Relaxed structures: Cmcm DyCl3(001) on Cmcm MgTi2O5(001)

4 cells of DyCl3(001) on 5 of MgTi2O5(001), with [100] along [310]; the film is strained by +5.0% and −3.2% in the plane and +0.6% along its normal. The learned potential PET-MAD placed the film on the substrate, for up to three pairs of terminations. DFT then relaxed up to 6 Å on each side of the interface, with the rest of the substrate held and the rest of the film rigid, and the same atoms of each slab alone.

The interface (60 Cl, 20 Dy, 20 Mg, 100 O and 40 Ti atoms), relaxed in r2SCAN+rVV10:
240
Lattice="5.5974 4.8526 0 -7.4632 9.7051 0 0 0 56" pbc="T T F"
O -1.867 4.427 7.441
O 1.865 4.427 7.441
O -3.732 9.279 7.441
O -0.001 9.279 7.441
O -1.867 14.132 7.441
O 1.866 1.772 7.92
O -3.731 6.624 7.92
O 0 6.624 7.92
O 3.732 6.624 7.92
O -1.866 11.477 7.92
Ti -0.002 1.22 8.09
Ti -1.867 6.073 8.09
Ti 1.864 6.073 8.09
Ti -3.733 10.925 8.09
Ti -0.002 10.925 8.09
Ti -1.867 3.481 9.103
Ti 1.864 3.481 9.103
Ti -3.733 8.333 9.103
Ti -0.001 8.333 9.103
Ti -1.867 13.186 9.103
O 0 3.031 9.181
O -5.598 7.883 9.181
O -1.866 7.883 9.181
O 1.866 7.883 9.181
O -3.732 12.736 9.181
O -0.001 0.427 9.729
O -1.867 5.279 9.729
O 1.864 5.279 9.729
O -3.733 10.132 9.729
O -0.001 10.132 9.729
O -1.865 2.743 11.035
O 1.866 2.743 11.035
O -3.731 7.596 11.035
O 0 7.596 11.035
O -1.866 12.448 11.035
Mg 0 1.929 11.087
Mg -1.866 6.782 11.087
Mg 1.865 6.782 11.087
Mg -3.732 11.634 11.087
Mg 0 11.634 11.087
O 0 0.456 12.411
O -1.866 5.309 12.411
O 1.866 5.309 12.411
O -3.732 10.161 12.411
O 0 10.161 12.411
O 0 3.044 12.921
Ti -1.866 3.56 12.877
Ti 1.866 3.56 12.877
O -5.597 7.897 12.921
O -1.866 7.897 12.921
O 1.866 7.897 12.921
Ti -3.732 8.412 12.877
Ti 0 8.412 12.877
O -3.732 12.749 12.921
Ti -1.866 13.265 12.877
Ti 0 1.293 14.21
O 1.866 1.808 14.166
Ti -1.866 6.145 14.21
Ti 1.866 6.145 14.21
O -3.732 6.661 14.166
O 0 6.661 14.166
O 3.732 6.661 14.166
Ti -3.732 10.998 14.21
Ti 0 10.998 14.21
O -1.866 11.513 14.166
O -1.866 4.396 14.676
O 1.866 4.397 14.676
O -3.732 9.249 14.676
O 0 9.249 14.676
O -1.866 14.102 14.676
O 0 2.116 16.036
Mg -1.866 2.945 16.036
Mg 1.866 2.945 16.036
O -1.866 6.969 16.036
O 1.866 6.969 16.036
Mg -3.732 7.798 16.036
Mg 0 7.798 16.036
O -3.732 11.821 16.036
O 0 11.821 16.036
Mg -1.866 12.65 16.036
O -1.866 4.396 17.395
O 1.866 4.397 17.395
O -3.732 9.249 17.395
O 0 9.249 17.395
O -1.866 14.102 17.395
Ti 0 1.293 17.861
O 1.866 1.808 17.905
Ti -1.866 6.145 17.861
Ti 1.866 6.145 17.861
O -3.732 6.661 17.905
O 0 6.661 17.905
O 3.732 6.661 17.905
Ti -3.732 10.998 17.861
Ti 0 10.998 17.861
O -1.866 11.513 17.905
O 0 3.044 19.15
Ti -1.866 3.56 19.194
Ti 1.866 3.56 19.194
O -5.597 7.897 19.15
O -1.866 7.897 19.15
O 1.866 7.897 19.15
Ti -3.732 8.412 19.194
Ti 0 8.412 19.194
O -3.732 12.749 19.15
Ti -1.866 13.265 19.194
O 0 0.456 19.66
O -1.866 5.309 19.66
O 1.866 5.309 19.66
O -3.732 10.161 19.66
O 0 10.161 19.66
Mg -0.002 1.901 21.036
O -1.866 2.743 21.023
O 1.867 2.743 21.025
Mg -1.864 6.756 21.032
Mg 1.868 6.75 21.04
O -3.731 7.592 21.023
O 0.003 7.598 21.029
Mg -3.728 11.607 21.033
Mg -0.001 11.601 21.042
O -1.864 12.45 21.024
O -0.009 0.446 22.392
O -1.865 5.295 22.378
O 1.876 5.292 22.399
O -3.722 10.142 22.378
O -0.005 10.144 22.407
Ti -1.865 3.577 22.826
Ti 1.868 3.565 22.826
Ti -3.734 8.421 22.822
Ti 0.005 8.416 22.833
Ti -1.862 13.281 22.828
O 0.001 3.065 22.897
O -5.598 7.92 22.895
O -1.863 7.906 22.901
O 1.868 7.912 22.903
O -3.728 12.758 22.897
O 1.863 1.773 24.069
O -3.743 6.625 24.068
O 0.013 6.625 24.089
O 3.734 6.636 24.083
O -1.854 11.484 24.084
Ti -0.003 1.309 24.229
Ti 1.879 6.145 24.236
Ti -1.867 6.165 24.214
Ti -3.724 11.009 24.212
Ti 0 10.997 24.241
O -1.867 4.417 24.698
O 1.875 4.402 24.719
O -3.733 9.262 24.704
O 0.009 9.255 24.731
O -1.863 14.121 24.709
Mg 1.868 2.809 25.803
Mg -1.863 2.853 25.817
Mg -3.737 7.678 25.794
Mg 0.006 7.659 25.822
Mg -1.862 12.547 25.818
O -0.002 2.228 25.93
O -1.884 7.068 25.889
O -3.73 11.901 25.891
O 1.89 7.03 25.956
O 0.006 11.916 25.957
Cl -2.726 4.507 28.107
Cl -5.183 10.538 28.196
Cl -2.412 13.211 28.294
Cl -0.166 7.134 28.381
Cl 1.873 4.714 29.512
Cl -0.477 10.78 29.549
Cl -0.875 2.278 29.626
Cl -3.22 8.346 29.603
Dy -0.746 4.947 29.836
Dy 2.088 7.365 29.764
Dy -5.859 8.572 29.842
Dy -3.098 11.022 29.78
Cl -2.988 4.691 31.339
Cl -0.118 7.086 31.434
Cl -5.289 10.758 31.387
Cl -2.498 13.162 31.405
Cl 0.062 3.993 32.443
Cl 2.882 6.434 32.439
Cl -5.058 7.634 32.446
Cl -2.271 10.067 32.439
Cl 0.335 0.356 34.026
Cl 3.134 2.782 34.026
Dy -2.183 3.775 34.024
Dy 0.616 6.202 34.024
Cl -1.997 6.421 34.026
Cl 0.802 8.848 34.026
Dy -4.515 9.841 34.024
Dy -1.716 12.267 34.024
Cl 0.068 3.989 35.579
Cl 2.867 6.415 35.579
Cl -5.062 7.628 35.579
Cl -2.264 10.054 35.579
Cl -2.924 4.642 36.725
Cl -0.125 7.068 36.725
Cl -5.256 10.708 36.725
Cl -2.458 13.134 36.725
Cl -0.86 2.208 38.278
Cl 1.939 4.634 38.278
Dy -0.673 4.852 38.28
Dy 2.126 7.279 38.28
Cl -3.192 8.273 38.278
Dy -5.804 8.492 38.28
Cl -0.393 10.7 38.278
Dy -3.005 10.918 38.28
Cl -2.923 4.641 39.836
Cl -0.124 7.067 39.836
Cl -5.255 10.707 39.836
Cl -2.457 13.133 39.836
Cl 0.065 3.991 40.982
Cl 2.864 6.418 40.982
Cl -5.066 7.631 40.982
Cl -2.267 10.057 40.982
Cl 0.335 0.356 42.541
Cl 3.134 2.782 42.541
Dy -2.183 3.775 42.54
Dy 0.616 6.202 42.54
Cl -1.997 6.421 42.541
Cl 0.802 8.848 42.541
Dy -4.515 9.841 42.54
Dy -1.716 12.267 42.54
Cl 0.073 3.99 44.103
Cl 2.872 6.416 44.103
Cl -5.058 7.629 44.103
Cl -2.259 10.056 44.103
Cl -2.938 4.658 45.244
Cl -0.139 7.084 45.244
Cl -5.27 10.724 45.244
Cl -2.471 13.15 45.244
Dy -0.695 4.88 46.785
Dy 2.104 7.307 46.785
Dy -5.826 8.52 46.785
Dy -3.027 10.946 46.785
Cl -0.85 2.214 46.942
Cl 1.949 4.641 46.942
Cl -3.182 8.28 46.942
Cl -0.383 10.706 46.942
Cl -2.736 4.423 48.466
Cl 0.062 6.849 48.466
Cl -5.069 10.488 48.466
Cl -2.27 12.915 48.466

The strained slab of Cmcm DyCl3(001) alone (60 Cl and 20 Dy atoms), relaxed in r2SCAN+rVV10:
80
Lattice="5.5974 4.8526 0 -7.4632 9.7051 0 0 0 33.6" pbc="T T F"
Cl -5.023 10.483 6.647
Cl -2.224 12.91 6.647
Cl -2.693 4.419 6.65
Cl 0.105 6.845 6.65
Cl -0.81 2.218 8.181
Cl 1.989 4.645 8.181
Cl -3.141 8.284 8.178
Cl -0.342 10.71 8.178
Dy -0.66 4.891 8.325
Dy 2.139 7.317 8.325
Dy -5.789 8.53 8.323
Dy -2.99 10.956 8.323
Cl -2.905 4.667 9.866
Cl -0.106 7.093 9.866
Cl -5.235 10.731 9.865
Cl -2.436 13.158 9.865
Cl 0.11 4.002 10.978
Cl 2.909 6.428 10.978
Cl -5.021 7.642 10.977
Cl -2.223 10.069 10.977
Cl 0.373 0.364 12.546
Cl 3.171 2.791 12.546
Dy -2.145 3.784 12.544
Dy 0.654 6.21 12.544
Cl -1.96 6.43 12.546
Cl 0.839 8.856 12.546
Dy -4.477 9.85 12.544
Dy -1.679 12.276 12.544
Cl 0.106 3.997 14.099
Cl 2.905 6.424 14.099
Cl -5.025 7.637 14.099
Cl -2.226 10.063 14.099
Cl -2.887 4.651 15.245
Cl -0.088 7.077 15.245
Cl -5.219 10.716 15.245
Cl -2.42 13.143 15.245
Cl -0.822 2.216 16.799
Cl 1.977 4.643 16.799
Dy -0.635 4.861 16.8
Dy 2.163 7.287 16.8
Cl -3.155 8.282 16.799
Dy -5.766 8.5 16.8
Cl -0.356 10.708 16.799
Dy -2.968 10.927 16.8
Cl -2.886 4.649 18.356
Cl -0.087 7.076 18.356
Cl -5.218 10.715 18.356
Cl -2.419 13.142 18.356
Cl 0.103 4 19.502
Cl 2.902 6.426 19.502
Cl -5.028 7.639 19.502
Cl -2.23 10.066 19.502
Cl 0.373 0.364 21.061
Cl 3.171 2.791 21.061
Dy -2.145 3.784 21.06
Dy 0.654 6.21 21.06
Cl -1.96 6.43 21.061
Cl 0.839 8.856 21.061
Dy -4.477 9.85 21.06
Dy -1.679 12.276 21.06
Cl 0.111 3.998 22.623
Cl 2.909 6.425 22.623
Cl -5.021 7.638 22.623
Cl -2.222 10.064 22.623
Cl -2.9 4.666 23.764
Cl -0.101 7.093 23.764
Cl -5.232 10.732 23.764
Cl -2.434 13.158 23.764
Dy -0.657 4.889 25.305
Dy 2.142 7.315 25.305
Dy -5.788 8.528 25.305
Dy -2.989 10.954 25.305
Cl -0.813 2.223 25.462
Cl 1.986 4.649 25.462
Cl -3.145 8.289 25.462
Cl -0.346 10.715 25.462
Cl -2.699 4.431 26.986
Cl 0.1 6.857 26.986
Cl -5.031 10.497 26.986
Cl -2.232 12.923 26.986

The interface (60 Cl, 20 Dy, 20 Mg, 100 O and 40 Ti atoms), relaxed in r2SCAN+rVV10:
240
Lattice="5.5974 4.8526 0 -7.4632 9.7051 0 0 0 56" pbc="T T F"
O -1.865 2.626 7.561
O 1.867 2.626 7.561
O -3.73 7.479 7.561
O 0.001 7.479 7.561
O -1.865 12.331 7.561
Mg 0 2.023 7.685
Mg -1.866 6.875 7.685
Mg 1.865 6.875 7.685
Mg -3.732 11.728 7.685
Mg 0 11.728 7.685
O -0.001 0.435 8.777
O -1.867 5.288 8.777
O 1.864 5.288 8.777
O -3.733 10.14 8.777
O -0.001 10.14 8.777
Ti -1.867 3.538 9.255
Ti 1.865 3.538 9.255
Ti -3.733 8.39 9.255
Ti -0.001 8.39 9.255
Ti -1.867 13.243 9.255
O -0.002 3.073 9.412
O -5.599 7.925 9.412
O -1.867 7.925 9.412
O 1.864 7.925 9.412
O -3.733 12.778 9.412
O 1.865 1.778 10.588
O -3.732 6.631 10.588
O -0.001 6.631 10.588
O 3.731 6.631 10.588
O -1.867 11.483 10.588
Ti 0.002 1.263 10.655
Ti -1.864 6.115 10.655
Ti 1.868 6.115 10.655
Ti -3.729 10.968 10.655
Ti 0.002 10.968 10.655
O -1.865 4.399 11.099
O 1.866 4.4 11.099
O -3.731 9.252 11.099
O 0 9.252 11.099
O -1.865 14.105 11.099
O 0 2.116 12.459
Mg -1.866 2.945 12.459
Mg 1.866 2.945 12.459
O -1.866 6.969 12.459
O 1.866 6.969 12.459
Mg -3.732 7.798 12.459
Mg 0 7.798 12.459
O -3.732 11.821 12.459
O 0 11.821 12.459
Mg -1.866 12.65 12.459
O -1.866 4.396 13.819
O 1.866 4.397 13.819
O -3.732 9.249 13.819
O 0 9.249 13.819
O -1.866 14.102 13.819
Ti 0 1.293 14.285
O 1.866 1.808 14.329
Ti -1.866 6.145 14.285
Ti 1.866 6.145 14.285
O -3.732 6.661 14.329
O 0 6.661 14.329
O 3.732 6.661 14.329
Ti -3.732 10.998 14.285
Ti 0 10.998 14.285
O -1.866 11.513 14.329
O 0 3.044 15.574
Ti -1.866 3.56 15.618
Ti 1.866 3.56 15.618
O -5.597 7.897 15.574
O -1.866 7.897 15.574
O 1.866 7.897 15.574
Ti -3.732 8.412 15.618
Ti 0 8.412 15.618
O -3.732 12.749 15.574
Ti -1.866 13.265 15.618
O 0 0.456 16.084
O -1.866 5.309 16.084
O 1.866 5.309 16.084
O -3.732 10.161 16.084
O 0 10.161 16.084
Mg 0 1.907 17.444
O -1.866 2.737 17.444
O 1.866 2.737 17.444
Mg -1.866 6.76 17.444
Mg 1.866 6.76 17.444
O -3.732 7.589 17.444
O 0 7.589 17.444
Mg -3.732 11.613 17.444
Mg 0 11.613 17.444
O -1.866 12.442 17.444
O 0 0.456 18.804
O -1.866 5.309 18.804
O 1.866 5.309 18.804
O -3.732 10.161 18.804
O 0 10.161 18.804
O 0 3.044 19.314
Ti -1.866 3.56 19.27
Ti 1.866 3.56 19.27
O -5.597 7.897 19.314
O -1.866 7.897 19.314
O 1.866 7.897 19.314
Ti -3.732 8.412 19.27
Ti 0 8.412 19.27
O -3.732 12.749 19.314
Ti -1.866 13.265 19.27
Ti 0 1.293 20.603
O 1.866 1.808 20.559
Ti -1.866 6.145 20.603
Ti 1.866 6.145 20.603
O -3.732 6.661 20.559
O 0 6.661 20.559
O 3.732 6.661 20.559
Ti -3.732 10.998 20.603
Ti 0 10.998 20.603
O -1.866 11.513 20.559
O -1.866 4.396 21.069
O 1.866 4.397 21.069
O -3.732 9.249 21.069
O 0 9.249 21.069
O -1.866 14.102 21.069
O -0.005 2.099 22.435
Mg -1.856 2.936 22.41
Mg 1.853 2.909 22.378
O -1.868 6.942 22.445
O 1.868 6.975 22.432
Mg -3.723 7.772 22.4
Mg -0.012 7.765 22.386
O -3.733 11.818 22.426
O 0.006 11.817 22.434
Mg -1.862 12.628 22.391
O 1.816 4.434 23.699
O -0.048 9.281 23.72
O -1.894 14.138 23.748
O -1.867 4.424 23.797
O -3.714 9.271 23.756
O 1.859 1.816 24.265
Ti 1.874 6.238 24.337
O -3.725 6.673 24.296
O -0.013 6.655 24.298
O 3.744 6.69 24.288
Ti -3.732 11.071 24.335
O -1.868 11.515 24.278
Ti -0.003 1.37 24.385
Ti -1.874 6.204 24.388
Ti 0.008 11.083 24.359
Ti 1.872 3.646 25.33
Ti -3.739 8.504 25.421
Ti -0.02 8.493 25.351
Ti -1.881 13.329 25.38
O 0.017 3.101 25.542
Ti -1.876 3.623 25.462
O -5.608 7.948 25.48
O 1.836 7.944 25.5
O -3.743 12.787 25.506
O -1.875 7.946 25.569
O 2.014 5.296 25.957
O 0.058 10.133 26.007
O -3.755 10.176 26.012
O 0.014 0.41 26.051
O -1.889 5.275 26.089
Cl -1.692 11.357 28.041
Cl 3.56 7.443 28.137
Cl 0.642 4.987 28.292
Cl -4.302 8.443 28.317
Cl 1.161 1.256 29.424
Cl 1.508 9.688 29.473
Cl 3.858 3.72 29.613
Cl -1.211 7.364 29.555
Dy -3.695 10.736 29.698
Dy -1.468 4.71 29.781
Dy 1.414 7.036 29.785
Dy -0.945 13.196 29.8
Cl 3.634 7.355 31.322
Cl -1.496 10.979 31.279
Cl 0.773 4.934 31.398
Cl -4.321 8.62 31.377
Cl -2.251 5.623 32.396
Cl 0.599 8.043 32.393
Cl -4.526 11.686 32.389
Cl -1.754 14.116 32.396
Cl -0.15 3.2 33.982
Cl 2.649 5.627 33.982
Dy 0.035 5.846 33.981
Dy 2.834 8.273 33.981
Cl -2.482 9.266 33.982
Dy -5.095 9.486 33.981
Cl 0.317 11.692 33.982
Dy -2.297 11.912 33.981
Cl -2.216 5.633 35.536
Cl 0.583 8.059 35.536
Cl -4.548 11.699 35.536
Cl -1.749 14.125 35.536
Cl 0.777 4.98 36.681
Cl 3.576 7.406 36.681
Cl -4.354 8.619 36.681
Cl -1.555 11.045 36.681
Cl 1.045 1.348 38.235
Cl 3.844 3.775 38.235
Dy -1.474 4.769 38.236
Dy 1.324 7.196 38.236
Cl -1.287 7.414 38.235
Cl 1.511 9.84 38.235
Dy -3.807 10.835 38.236
Dy -1.008 13.261 38.236
Cl 0.776 4.981 39.792
Cl 3.575 7.407 39.792
Cl -4.355 8.62 39.792
Cl -1.556 11.046 39.792
Cl -2.212 5.63 40.938
Cl 0.586 8.057 40.938
Cl -4.545 11.696 40.938
Cl -1.746 14.122 40.938
Cl -0.15 3.2 42.498
Cl 2.649 5.627 42.498
Dy 0.035 5.846 42.496
Dy 2.834 8.273 42.496
Cl -2.482 9.266 42.498
Dy -5.095 9.486 42.496
Cl 0.317 11.692 42.498
Dy -2.297 11.912 42.496
Cl -2.22 5.632 44.06
Cl 0.579 8.058 44.06
Cl -4.552 11.697 44.06
Cl -1.754 14.124 44.06
Cl 0.79 4.964 45.2
Cl 3.589 7.39 45.2
Cl -4.341 8.603 45.2
Cl -1.542 11.03 45.2
Dy -1.453 4.741 46.741
Dy 1.346 7.168 46.741
Dy -3.785 10.807 46.741
Dy -0.986 13.233 46.741
Cl 1.035 1.342 46.899
Cl 3.834 3.768 46.899
Cl -1.297 7.407 46.899
Cl 1.502 9.834 46.899
Cl 0.589 5.199 48.422
Cl 3.388 7.625 48.422
Cl -4.542 8.838 48.422
Cl -1.743 11.265 48.422
